Relaxed point defects in ZrBeSi (P63/mmc)

Each is one defect in a periodic cell, named by the atoms that it adds and removes. Nearby atoms may have rearranged, and its site needn't be the most stable one. Unless it was free, the lattice is the bulk crystal's, which may come from another functional.

One Zr vacancy (Be16Si16Zr15), relaxed in r2SCAN:
47
Lattice="-5.5933 -3.2293 -7.238 -5.5933 -3.2293 7.238 1.8644 9.6879 0" pbc="T T T"
Be -5.595 -1.07 -5.468
Si -3.729 4.316 -5.507
Si -5.588 1.074 -5.421
Be -3.726 2.158 -5.411
Zr -5.59 -3.227 -3.664
Zr -3.713 -0.028 -3.619
Zr -5.599 3.239 -3.619
Zr -1.864 3.229 -3.619
Be -9.319 -5.38 -1.761
Si -7.455 -4.304 -1.826
Be -7.46 -2.152 -1.831
Be -3.719 -2.147 -1.846
Si -5.59 -1.084 -1.835
Be -5.599 1.076 -1.827
Be -1.87 1.081 -1.77
Si -3.729 2.147 -1.817
Be -3.729 4.303 -1.831
Si -1.869 5.388 -1.835
Si -1.849 -1.068 -1.725
Si -7.467 2.158 -1.731
Zr -9.296 -3.189 -0.001
Zr -5.593 -3.229 0
Zr -7.432 -0.045 0
Zr -3.777 -0.003 0.001
Zr -5.545 3.232 -0.001
Zr -1.891 3.275 0
Zr -0.026 6.418 0.001
Si -9.337 -5.391 1.725
Si -1.856 1.071 1.731
Be -7.467 -4.311 1.846
Si -7.453 -2.159 1.835
Si -3.732 -2.155 1.826
Be -5.593 -1.074 1.831
Be -1.868 -1.079 1.761
Si -5.593 1.082 1.817
Be -7.452 2.148 1.77
Be -3.723 2.153 1.827
Si -3.732 4.313 1.835
Be -1.862 5.381 1.831
Zr -3.723 -0.009 3.619
Zr -1.864 3.229 3.619
Zr -5.609 3.257 3.619
Zr -5.597 -3.232 3.664
Be -5.596 1.071 5.411
Si -3.734 2.155 5.421
Si -5.593 -1.087 5.507
Be -3.728 4.299 5.468

One Be vacancy (Be15Si16Zr16), relaxed in r2SCAN:
47
Lattice="-5.5933 -3.2293 -7.238 -5.5933 -3.2293 7.238 1.8644 9.6879 0" pbc="T T T"
Si -5.592 0.932 -5.429
Be -3.76 2.134 -5.429
Si -3.73 4.3 -5.429
Zr -3.705 0.014 -3.604
Zr -5.59 3.215 -3.63
Zr -1.865 3.227 -3.617
Zr -3.727 6.43 -3.606
Be -7.458 -2.153 -1.81
Si -5.59 -1.075 -1.833
Be -5.595 1.078 -1.799
Be -1.865 1.076 -1.809
Si -7.457 2.153 -1.81
Si -3.732 2.152 -1.802
Be -7.457 4.304 -1.82
Be -3.731 4.305 -1.81
Si -5.595 5.38 -1.817
Si -1.864 5.382 -1.81
Be -1.864 7.533 -1.799
Si -0.002 8.609 -1.802
Zr -9.298 -3.215 -0.015
Zr -5.596 -3.229 -0.002
Zr -7.459 -0.003 -0.002
Zr -3.723 0.004 0.011
Zr -5.604 3.239 0.011
Zr -1.888 3.245 -0.013
Zr 0.003 6.445 0.011
Si -9.447 -5.309 1.81
Be -7.49 -4.323 1.81
Si -7.461 -2.155 1.81
Be -5.59 -1.075 1.81
Be -1.86 -1.041 1.81
Si -5.594 1.086 1.81
Si -1.742 1.147 1.81
Be -3.696 2.139 1.81
Be -7.462 2.191 1.81
Si -3.734 4.308 1.81
Be -1.834 5.36 1.81
Si -1.856 7.53 1.81
Zr -5.596 -3.229 3.621
Zr -3.723 0.004 3.608
Zr -5.604 3.239 3.608
Zr -1.888 3.245 3.632
Be -5.595 1.078 5.418
Si -3.732 2.152 5.421
Be -3.731 4.305 5.429
Si -5.59 -1.075 5.452
Zr -3.727 6.43 7.225

One Si vacancy (Be16Si15Zr16), relaxed in r2SCAN:
47
Lattice="-5.5933 -3.2293 -7.238 -5.5933 -3.2293 7.238 1.8644 9.6879 0" pbc="T T T"
Be -5.591 -1.075 -5.381
Si -5.594 1.073 -5.416
Be -3.73 2.151 -5.43
Si -3.729 4.306 -5.429
Zr -3.695 0.02 -3.626
Zr -5.592 3.232 -3.61
Zr -1.87 3.227 -3.616
Zr -3.727 6.421 -3.624
Si -7.449 -4.265 -1.81
Be -7.344 -2.087 -1.81
Be -3.837 -2.089 -1.81
Si -1.902 -1.091 -1.81
Be -5.592 0.951 -1.81
Be -1.863 1.077 -1.81
Si -7.428 2.123 -1.81
Si -3.76 2.127 -1.81
Be -7.449 4.299 -1.81
Be -3.73 4.293 -1.81
Si -1.876 5.423 -1.81
Zr -9.328 -3.233 -0.004
Zr -7.49 0.021 0.005
Zr -3.695 0.02 0.007
Zr -5.592 3.232 -0.009
Zr -1.87 3.227 -0.003
Zr -3.727 6.421 0.005
Zr 0.003 6.458 -0.009
Zr 1.86 9.685 -0.003
Si -9.325 -5.382 1.822
Be -7.46 -4.306 1.808
Si -7.454 -2.151 1.793
Si -3.732 -2.152 1.797
Be -5.591 -1.075 1.762
Be -1.866 -1.077 1.811
Si -5.594 1.073 1.797
Si -1.861 1.079 1.826
Be -7.46 2.152 1.81
Be -3.73 2.151 1.811
Si -3.729 4.306 1.81
Be -1.866 5.381 1.81
Zr -3.735 -0.003 3.623
Zr -5.59 3.229 3.628
Zr -1.896 3.25 3.614
Zr -3.733 6.455 3.622
Si -5.592 -1.076 5.429
Be -5.595 1.087 5.429
Si -3.69 2.14 5.429
Be -3.741 4.312 5.429
